Relaxed surfaces of RbV4O10 (P21/m)

Miller indices refer to the conventional cell with roughly a = 7.2 Å, b = 11.2 Å, c = 7.1 Å, beta = 120.6°. A slab's termination, or an adsorbate's site, needn't be the most stable one. Unless it was free, the lattice is the bulk crystal's, which may come from another functional.

A (001) slab (40 O, 4 Rb and 16 V atoms, net moment 4 μB), relaxed in r2SCAN with the first 18 atoms held:
60
Lattice="7.1474 0 0 0 11.1653 0 0 0 29.8594" pbc="T T F"
V 4.404 1.102 12.34
V 4.404 4.481 12.34
V 0.846 1.089 12.376
V 0.846 4.493 12.376
O 4.381 1.188 13.918
O 4.381 4.395 13.918
O 0.875 1.113 13.96
O 0.875 4.47 13.96
Rb 0.804 8.374 14.244
Rb 2.61 2.791 15.615
O 2.539 6.696 15.899
O 6.18 6.77 15.942
O 6.18 9.977 15.942
O 2.539 10.052 15.899
V 2.568 6.672 17.484
V 6.158 6.684 17.519
V 2.568 10.076 17.484
V 6.158 10.064 17.519
Rb 4.424 8.374 8.201
O 2.644 6.71 9.593
O 6.179 6.69 9.6
O 2.644 10.038 9.593
O 6.179 10.058 9.6
V 2.627 6.671 11.184
V 6.195 6.665 11.193
V 2.627 10.077 11.184
V 6.195 10.083 11.193
O 4.408 6.373 11.728
O 2.626 8.374 11.732
O 6.195 8.374 11.729
O 4.408 10.375 11.728
O 2.62 0.792 11.804
O 6.202 0.784 11.843
O 4.408 2.791 11.77
O 2.62 4.791 11.804
O 6.202 4.799 11.843
O 0.84 6.394 11.771
O 0.84 10.354 11.771
O 0.842 2.791 11.859
O 4.359 6.366 18.016
O 2.572 8.374 18
O 4.359 10.381 18.016
O 2.574 0.811 18.088
O 6.153 0.79 18.131
O 0.788 2.791 18.128
O 4.366 2.791 18.131
O 2.574 4.771 18.088
O 6.153 4.792 18.131
O 0.794 6.375 18.055
O 6.153 8.374 18.089
O 0.794 10.373 18.055
V 0.787 1.088 18.675
V 4.366 1.082 18.667
V 0.787 4.494 18.675
V 4.366 4.5 18.667
O 0.77 1.128 20.267
O 4.383 1.108 20.259
O 0.77 4.455 20.267
O 4.383 4.475 20.259
Rb 6.137 2.791 21.659
